Relaxed structures from a DFT study of these cases:
- Re (P63/mmc)
- pseudomorphic Re on Ta(100)

They can include metastable forms and reference structures, such as a clean host or a free molecule. Learned potentials proposed many of the starting structures, and made any amorphous part.

Whole layers (ReTa10), relaxed in r2SCAN+rVV10 with the first 2 atoms held:
11
Lattice="3.2942 0 0 0 3.2942 0 0 0 36.8" pbc="T T F"
Ta 0 0 2
Ta 1.647 1.647 3.647
Ta 0 0 5.258
Ta 1.647 1.647 6.95
Ta 0 0 8.58
Ta 1.647 1.647 10.223
Ta 0 0 11.906
Ta 1.647 1.647 13.521
Ta 0 0 15.107
Ta 1.647 1.647 16.856
Re 0 0 18.073

Whole layers (ReTa10), relaxed in PBEsol with the first 2 atoms held:
11
Lattice="3.2815 0 0 0 3.2815 0 0 0 36.6579" pbc="T T F"
Ta 0 0 1.992
Ta 1.641 1.641 3.633
Ta 0 0 5.236
Ta 1.641 1.641 6.922
Ta 0 0 8.539
Ta 1.641 1.641 10.177
Ta 0 0 11.849
Ta 1.641 1.641 13.453
Ta 0 0 15.047
Ta 1.641 1.641 16.781
Re 0 0 18.005

Whole layers (ReTa10), relaxed in rev-vdW-DF2 with the first 2 atoms held:
11
Lattice="3.3005 0 0 0 3.3005 0 0 0 36.8703" pbc="T T F"
Ta 0 0 2.004
Ta 1.65 1.65 3.654
Ta 0 0 5.269
Ta 1.65 1.65 6.963
Ta 0 0 8.591
Ta 1.65 1.65 10.238
Ta 0 0 11.92
Ta 1.65 1.65 13.536
Ta 0 0 15.134
Ta 1.65 1.65 16.882
Re 0 0 18.116

Whole layers (ReTa10), relaxed in RPBE with the first 2 atoms held:
11
Lattice="3.3392 0 0 0 3.3392 0 0 0 37.3027" pbc="T T F"
Ta 0 0 2.027
Ta 1.67 1.67 3.697
Ta 0 0 5.331
Ta 1.67 1.67 7.043
Ta 0 0 8.693
Ta 1.67 1.67 10.361
Ta 0 0 12.064
Ta 1.67 1.67 13.704
Ta 0 0 15.309
Ta 1.67 1.67 17.079
Re 0 0 18.304

Whole layers (Re2Ta10), relaxed in r2SCAN+rVV10 with the first 2 atoms held:
12
Lattice="3.2942 0 0 0 3.2942 0 0 0 36.8" pbc="T T F"
Ta 0 0 2
Ta 1.647 1.647 3.647
Ta 0 0 5.257
Ta 1.647 1.647 6.948
Ta 0 0 8.595
Ta 1.647 1.647 10.237
Ta 0 0 11.893
Ta 1.647 1.647 13.548
Ta 0 0 15.163
Ta 1.647 1.647 16.771
Re 0 0 18.403
Re 1.647 1.647 19.529

Whole layers (Re2Ta10), relaxed in PBEsol with the first 2 atoms held:
12
Lattice="3.2815 0 0 0 3.2815 0 0 0 36.6579" pbc="T T F"
Ta 0 0 1.992
Ta 1.641 1.641 3.633
Ta 0 0 5.237
Ta 1.641 1.641 6.92
Ta 0 0 8.555
Ta 1.641 1.641 10.188
Ta 0 0 11.838
Ta 1.641 1.641 13.485
Ta 0 0 15.096
Ta 1.641 1.641 16.701
Re 0 0 18.333
Re 1.641 1.641 19.47

Whole layers (Re2Ta10), relaxed in rev-vdW-DF2 with the first 2 atoms held:
12
Lattice="3.3005 0 0 0 3.3005 0 0 0 36.8703" pbc="T T F"
Ta 0 0 2.004
Ta 1.65 1.65 3.654
Ta 0 0 5.269
Ta 1.65 1.65 6.961
Ta 0 0 8.604
Ta 1.65 1.65 10.248
Ta 0 0 11.905
Ta 1.65 1.65 13.561
Ta 0 0 15.182
Ta 1.65 1.65 16.793
Re 0 0 18.437
Re 1.65 1.65 19.577

Whole layers (Re2Ta10), relaxed in RPBE with the first 2 atoms held:
12
Lattice="3.3392 0 0 0 3.3392 0 0 0 37.3027" pbc="T T F"
Ta 0 0 2.027
Ta 1.67 1.67 3.697
Ta 0 0 5.33
Ta 1.67 1.67 7.041
Ta 0 0 8.706
Ta 1.67 1.67 10.372
Ta 0 0 12.05
Ta 1.67 1.67 13.727
Ta 0 0 15.365
Ta 1.67 1.67 16.991
Re 0 0 18.644
Re 1.67 1.67 19.766

Whole layers (Re3Ta10), relaxed in r2SCAN+rVV10 with the first 2 atoms held:
13
Lattice="3.2942 0 0 0 3.2942 0 0 0 36.8" pbc="T T F"
Ta 0 0 2
Ta 1.647 1.647 3.647
Ta 0 0 5.258
Ta 1.647 1.647 6.951
Ta 0 0 8.585
Ta 1.647 1.647 10.228
Ta 0 0 11.892
Ta 1.647 1.647 13.524
Ta 0 0 15.138
Ta 1.647 1.647 16.852
Re 0 0 18.322
Re 1.647 1.647 19.927
Re 0 0 20.993

Whole layers (Re3Ta10), relaxed in PBEsol with the first 2 atoms held:
13
Lattice="3.2815 0 0 0 3.2815 0 0 0 36.6579" pbc="T T F"
Ta 0 0 1.992
Ta 1.641 1.641 3.633
Ta 0 0 5.237
Ta 1.64 1.64 6.922
Ta 3.281 3.281 8.544
Ta 1.64 1.64 10.18
Ta 3.28 3.28 11.835
Ta 1.639 1.639 13.461
Ta 3.28 3.28 15.073
Ta 1.639 1.639 16.776
Re 3.28 3.28 18.246
Re 1.639 1.639 19.844
Re 3.28 3.28 20.918

Whole layers (Re3Ta10), relaxed in rev-vdW-DF2 with the first 2 atoms held:
13
Lattice="3.3005 0 0 0 3.3005 0 0 0 36.8703" pbc="T T F"
Ta 0 0 2.004
Ta 1.65 1.65 3.654
Ta 0 0 5.269
Ta 1.65 1.65 6.963
Ta 0 0 8.594
Ta 1.65 1.65 10.239
Ta 0 0 11.903
Ta 1.65 1.65 13.538
Ta 0 0 15.158
Ta 1.65 1.65 16.872
Re 3.3 3.3 18.346
Re 1.65 1.65 19.96
Re 3.3 3.3 21.039

Whole layers (Re3Ta10), relaxed in RPBE with the first 2 atoms held:
13
Lattice="3.3392 0 0 0 3.3392 0 0 0 37.3027" pbc="T T F"
Ta 0 0 2.027
Ta 1.67 1.67 3.697
Ta 0 0 5.331
Ta 1.67 1.67 7.044
Ta 0 0 8.699
Ta 1.67 1.67 10.366
Ta 0 0 12.052
Ta 1.67 1.67 13.707
Ta 0 0 15.342
Ta 1.67 1.67 17.076
Re 0 0 18.558
Re 1.67 1.67 20.178
Re 0 0 21.244

Whole layers (ReTa10), relaxed in r2SCAN+rVV10 with the first 2 atoms held:
11
Lattice="3.2942 0 0 0 3.2942 0 0 0 36.8" pbc="T T F"
Ta 0 0 2
Ta 1.647 1.647 3.647
Ta 0 0 5.257
Ta 1.647 1.647 6.953
Ta 0 0 8.582
Ta 1.647 1.647 10.227
Ta 0 0 11.898
Ta 1.647 1.647 13.496
Ta 0 0 15.142
Re 1.647 1.647 16.773
Ta 0 0 18.109

Whole layers (ReTa10), relaxed in PBEsol with the first 2 atoms held:
11
Lattice="3.2815 0 0 0 3.2815 0 0 0 36.6579" pbc="T T F"
Ta 0 0 1.992
Ta 1.641 1.641 3.633
Ta 0 0 5.236
Ta 1.641 1.641 6.925
Ta 0 0 8.54
Ta 1.641 1.641 10.178
Ta 0 0 11.842
Ta 1.641 1.641 13.429
Ta 0 0 15.074
Re 1.641 1.641 16.695
Ta 0 0 18.037

Whole layers (ReTa10), relaxed in rev-vdW-DF2 with the first 2 atoms held:
11
Lattice="3.3005 0 0 0 3.3005 0 0 0 36.8703" pbc="T T F"
Ta 0 0 2.004
Ta 1.65 1.65 3.654
Ta 0 0 5.269
Ta 1.65 1.65 6.967
Ta 0 0 8.591
Ta 1.65 1.65 10.238
Ta 0 0 11.912
Ta 1.65 1.65 13.509
Ta 0 0 15.16
Re 1.65 1.65 16.794
Ta 0 0 18.14

Whole layers (ReTa10), relaxed in RPBE with the first 2 atoms held:
11
Lattice="3.3392 0 0 0 3.3392 0 0 0 37.3027" pbc="T T F"
Ta 0 0 2.027
Ta 1.67 1.67 3.697
Ta 0 0 5.33
Ta 1.67 1.67 7.046
Ta 0 0 8.695
Ta 1.67 1.67 10.364
Ta 0 0 12.058
Ta 1.67 1.67 13.677
Ta 0 0 15.342
Re 1.67 1.67 16.993
Ta 0 0 18.335
